Relaxed structures: I4/mmm Ba2PbO4(001) on Pm-3m BaSnO3(110)

4 cells of Ba2PbO4(001) on 3 of BaSnO3(110), with [1-10] along [1-10]; the film is strained by +1.5% and −4.3% in the plane and +1.4% along its normal. The learned potential PET-MAD placed the film on the substrate, for up to three pairs of terminations. DFT then relaxed up to 6 Å on each side of the interface, with the rest of the substrate held and the rest of the film rigid, and the same atoms of each slab alone.

The interface (45 Ba, 111 O, 12 Pb and 21 Sn atoms), relaxed in r2SCAN+rVV10:
189
Lattice="0 5.8312 0 -12.3698 0 0 0 0 53.76" pbc="T T F"
O -10.307 4.471 7.058
O -6.184 4.471 7.058
O -2.061 4.471 7.058
Ba -8.245 5.684 8.067
Ba -4.122 5.684 8.067
Ba 0.001 5.684 8.067
O -8.245 2.621 8.211
O -4.122 2.621 8.211
O 0.001 2.621 8.211
Sn -10.307 2.974 8.308
Sn -6.183 2.974 8.308
Sn -2.06 2.974 8.308
O -10.308 1.304 9.506
O -6.185 1.304 9.506
O -2.061 1.304 9.506
O -10.312 4.23 9.879
O -6.188 4.23 9.879
O -2.065 4.23 9.879
O -8.247 0.017 11.138
O -4.124 0.017 11.138
O -0.001 0.017 11.138
Sn -10.309 5.826 11.142
Sn -6.185 5.826 11.142
Sn -2.062 5.826 11.142
Ba -8.249 2.889 11.188
Ba -4.126 2.889 11.188
Ba -0.003 2.889 11.188
O -10.308 1.458 12.611
O -6.185 1.458 12.611
O -2.062 1.458 12.611
O -10.308 4.373 12.611
O -6.185 4.373 12.611
O -2.062 4.373 12.611
Ba -8.246 0 14.069
Ba -4.123 0 14.069
Ba 0 0 14.069
Sn -10.308 2.916 14.069
O -8.246 2.916 14.069
Sn -6.185 2.916 14.069
O -4.123 2.916 14.069
Sn -2.062 2.916 14.069
O 0 2.916 14.069
O -10.308 1.458 15.526
O -6.185 1.458 15.526
O -2.062 1.458 15.526
O -10.308 4.373 15.526
O -6.185 4.373 15.526
O -2.062 4.373 15.526
Sn -10.308 0 16.984
O -8.246 0 16.984
Sn -6.185 0 16.984
O -4.123 0 16.984
Sn -2.062 0 16.984
O 0 0 16.984
Ba -8.246 2.916 16.984
Ba -4.123 2.916 16.984
Ba 0 2.916 16.984
O -10.308 1.458 18.442
O -6.185 1.458 18.442
O -2.062 1.458 18.442
O -10.308 4.373 18.442
O -6.185 4.373 18.442
O -2.062 4.373 18.442
Ba -8.246 0 19.9
Ba -4.123 0 19.9
Ba 0 0 19.9
Sn -10.308 2.916 19.9
O -8.246 2.916 19.9
Sn -6.185 2.916 19.9
O -4.123 2.916 19.9
Sn -2.062 2.916 19.9
O 0 2.916 19.9
O -10.308 1.458 21.358
O -6.185 1.458 21.358
O -2.062 1.458 21.358
O -10.308 4.373 21.358
O -6.185 4.373 21.358
O -2.062 4.373 21.358
O -12.347 0.008 22.743
O -8.27 0.006 22.736
Ba -4.125 2.907 22.705
Sn -6.237 0.001 22.809
O -4.123 0.046 22.843
Ba -12.318 2.893 22.798
Ba -8.297 2.894 22.8
Sn -2.012 5.831 22.807
Sn -10.307 5.825 22.898
O -10.313 4.18 24.095
O -6.178 4.267 24.101
O -2.057 4.276 24.115
O -6.33 1.294 24.441
O -1.919 1.293 24.435
O -10.307 1.37 24.506
O -4.125 2.548 25.419
Sn -2.105 2.938 25.601
Sn -6.143 2.951 25.603
Ba -4.131 5.709 25.552
Sn -10.304 3.014 25.756
O -0.039 2.747 26.008
O -8.204 2.764 26.01
Ba -0.17 5.735 26.289
Ba -8.083 5.753 26.347
O -10.32 4.618 26.878
O -5.934 4.314 26.973
O -2.307 4.272 26.992
O -0.775 0.037 28.864
O -7.603 0.056 28.894
O -4.352 2.233 28.906
O -10.411 2.398 29.001
Ba -0.786 2.736 29.037
Ba -3.986 5.367 29.009
Ba -7.191 2.766 29.066
Ba -10.318 5.552 29.331
O -2.454 3.915 30.752
O -5.546 4.318 30.801
Pb -4.196 2.577 30.989
O -8.656 3.956 30.982
O -2.835 0.932 31.131
O -11.84 4.157 31.052
Pb -7.269 5.608 31.078
Pb -1.092 5.575 31.064
O -6.005 1.448 31.24
Pb -10.341 2.607 31.154
O -12.037 1.291 31.338
O -8.99 0.999 31.438
Ba -1.22 2.666 33.043
Ba -4.278 5.521 33.046
Ba -7.372 2.679 33.096
Ba -10.514 5.515 33.127
O -4.103 2.752 33.165
O -10.335 2.791 33.313
O -7.126 5.402 33.266
O -1.167 5.424 33.257
O -7.325 2.633 35.634
O -1.141 2.633 35.634
O -10.418 5.549 35.634
O -4.233 5.549 35.634
Ba -10.419 2.636 35.859
Ba -4.234 2.636 35.859
Ba -7.326 5.552 35.859
Ba -1.141 5.552 35.859
O -11.963 1.18 37.815
O -8.873 1.178 37.818
O -5.778 1.18 37.815
O -2.688 1.178 37.818
Pb -7.326 2.634 37.816
Pb -1.141 2.634 37.816
O -11.966 4.093 37.818
O -8.87 4.096 37.815
O -5.781 4.093 37.818
O -2.685 4.096 37.815
Pb -10.419 5.55 37.816
Pb -4.234 5.55 37.816
Ba -10.417 2.636 39.773
Ba -4.232 2.636 39.773
Ba -7.325 5.551 39.773
Ba -1.14 5.551 39.773
O -7.327 2.634 39.999
O -1.142 2.634 39.999
O -10.419 5.55 39.999
O -4.234 5.55 39.999
O -10.417 2.639 42.337
O -4.232 2.639 42.337
O -7.324 5.554 42.337
O -1.14 5.554 42.337
Ba -7.332 2.634 42.555
Ba -1.147 2.634 42.555
Ba -10.425 5.549 42.555
Ba -4.24 5.549 42.555
O -11.967 1.182 44.528
O -8.874 1.174 44.521
O -5.782 1.182 44.528
O -2.689 1.174 44.521
Pb -10.417 2.636 44.514
Pb -4.232 2.636 44.514
O -11.967 4.09 44.521
O -8.875 4.098 44.528
O -5.782 4.09 44.521
O -2.69 4.098 44.528
Pb -7.324 5.551 44.514
Pb -1.139 5.551 44.514
Ba -7.321 2.634 46.464
Ba -1.136 2.634 46.464
Ba -10.414 5.549 46.464
Ba -4.229 5.549 46.464
O -10.42 2.635 46.659
O -4.236 2.635 46.659
O -7.328 5.55 46.659
O -1.143 5.55 46.659

The strained slab of I4/mmm Ba2PbO4(001) alone (24 Ba, 48 O and 12 Pb atoms), relaxed in r2SCAN+rVV10:
84
Lattice="0 5.8312 0 -12.3698 0 0 0 0 32" pbc="T T F"
O -10.164 2.632 7.155
O -3.984 2.633 7.156
O -7.591 5.559 7.155
O -1.411 5.559 7.155
Ba -7.452 2.718 7.299
Ba -1.272 2.718 7.298
Ba -10.299 5.636 7.298
Ba -4.118 5.636 7.299
O -12.214 1.457 9.128
O -6.029 1.456 9.132
O -11.731 4.372 9.121
O -5.547 4.372 9.124
Pb -10.431 2.671 9.285
Pb -4.246 2.671 9.287
Pb -7.329 5.587 9.287
Pb -1.145 5.587 9.285
O -9.106 0.985 9.425
O -2.921 0.986 9.424
O -8.653 3.901 9.417
O -2.468 3.901 9.417
Ba -7.278 2.631 11.287
Ba -1.093 2.631 11.286
Ba -10.488 5.546 11.286
Ba -4.303 5.546 11.287
O -10.6 2.682 11.466
O -4.414 2.681 11.468
O -7.16 5.591 11.468
O -0.974 5.591 11.466
O -7.335 2.646 13.847
O -1.15 2.646 13.847
O -10.428 5.561 13.847
O -4.243 5.561 13.847
Ba -10.428 2.649 14.072
Ba -4.244 2.649 14.072
Ba -7.336 5.564 14.072
Ba -1.151 5.564 14.072
O -11.972 1.193 16.029
O -8.883 1.19 16.032
O -5.787 1.193 16.029
O -2.698 1.19 16.032
Pb -7.336 2.647 16.03
Pb -1.151 2.647 16.03
O -11.976 4.106 16.032
O -8.88 4.108 16.029
O -5.791 4.106 16.032
O -2.695 4.108 16.029
Pb -10.429 5.562 16.03
Pb -4.244 5.562 16.03
Ba -10.427 2.648 17.987
Ba -4.242 2.648 17.987
Ba -7.335 5.564 17.987
Ba -1.15 5.564 17.987
O -7.337 2.647 18.213
O -1.152 2.647 18.213
O -10.429 5.562 18.213
O -4.244 5.562 18.213
O -10.427 2.651 20.551
O -4.242 2.651 20.551
O -7.334 5.566 20.551
O -1.149 5.566 20.551
Ba -7.342 2.646 20.768
Ba -1.157 2.646 20.768
Ba -10.435 5.562 20.768
Ba -4.25 5.562 20.768
O -11.977 1.195 22.742
O -8.884 1.187 22.735
O -5.792 1.195 22.742
O -2.699 1.187 22.735
Pb -10.427 2.648 22.727
Pb -4.242 2.648 22.727
O -11.976 4.102 22.735
O -8.885 4.11 22.742
O -5.792 4.102 22.735
O -2.7 4.11 22.742
Pb -7.334 5.564 22.727
Pb -1.149 5.564 22.727
Ba -7.331 2.646 24.677
Ba -1.146 2.646 24.677
Ba -10.424 5.562 24.677
Ba -4.239 5.562 24.677
O -10.43 2.647 24.872
O -4.245 2.647 24.872
O -7.338 5.563 24.872
O -1.153 5.563 24.872
